Relaxed surfaces of Fe9O10 (P-1)

Miller indices refer to the conventional cell with roughly a = 5.4 Å, b = 6.1 Å, c = 6.9 Å, alpha = 103.3°, beta = 97.4°, gamma = 107.4°. A slab's termination, or an adsorbate's site, needn't be the most stable one. Unless it was free, the lattice is the bulk crystal's, which may come from another functional.

A (120) slab (36 Fe and 40 O atoms, net moment 22 μB), relaxed in r2SCAN+U:
76
Lattice="6.8208 0 0 0.0856 13.667 0 0 0 20.7826" pbc="T T F"
O 5.566 2.453 6.887
O 4.173 5.155 7.148
Fe 4.769 7.409 7.149
Fe 4.901 0.569 7.192
O 2.656 1.519 7.206
Fe 3.625 3.223 7.212
Fe 6.066 4.625 7.177
Fe 2.028 6.042 7.185
Fe 0.636 8.952 7.179
Fe 3.614 10.278 7.194
Fe 2.022 12.926 7.198
Fe 0.682 2.069 7.255
O 1.208 4.209 7.274
O 6.794 6.957 7.273
O 2.81 7.868 7.258
O 5.372 9.44 7.287
O 1.682 10.651 7.263
O 3.957 12.474 7.305
O 0.151 0.008 7.39
Fe 1.335 10.915 9.245
Fe 2.839 1.356 9.32
Fe 1.222 3.985 9.31
O 6.26 4.874 9.329
Fe 4.121 5.377 9.327
Fe 6.757 6.833 9.322
O 4.841 7.306 9.28
Fe 2.824 8.1 9.308
Fe 5.468 9.476 9.312
Fe 4.19 12.175 9.265
Fe 6.874 13.652 9.304
O 4.757 0.484 9.373
O 0.774 1.965 9.447
O 3.173 3.499 9.366
O 1.943 6.049 9.383
O 0.671 8.748 9.4
O 3.48 10.264 9.433
O 6.147 11.699 9.471
O 2.099 12.949 9.456
O 2.536 8.116 11.347
O 4.183 12.24 11.301
Fe 3.423 3.294 11.421
O 1.375 4.113 11.382
Fe 6.038 4.793 11.444
O 3.905 5.275 11.449
O 0.151 6.741 11.391
O 5.595 9.651 11.399
O 1.268 10.811 11.35
O 6.835 13.573 11.363
Fe 4.736 0.696 11.49
O 2.696 1.41 11.465
Fe 0.555 2.063 11.498
O 5.339 2.854 11.495
Fe 2.112 6.137 11.452
Fe 0.616 8.851 11.491
Fe 3.444 10.18 11.517
Fe 6.089 11.652 11.551
Fe 2.158 12.945 11.562
O 4.828 0.746 13.523
O 0.549 2.309 13.543
O 3.397 3.243 13.515
O 2.125 5.965 13.495
Fe 2.732 8.109 13.532
O 0.7 8.644 13.452
O 3.223 10.158 13.484
O 6.336 11.384 13.508
Fe 2.752 1.219 13.633
Fe 5.41 2.783 13.635
Fe 1.343 4.121 13.599
O 5.993 5.014 13.61
Fe 4.082 5.509 13.591
Fe 6.524 6.932 13.551
Fe 5.28 9.64 13.607
Fe 1.487 10.987 13.582
O 1.777 13.184 13.557
Fe 6.666 13.577 13.62
O 4.646 7.727 13.905
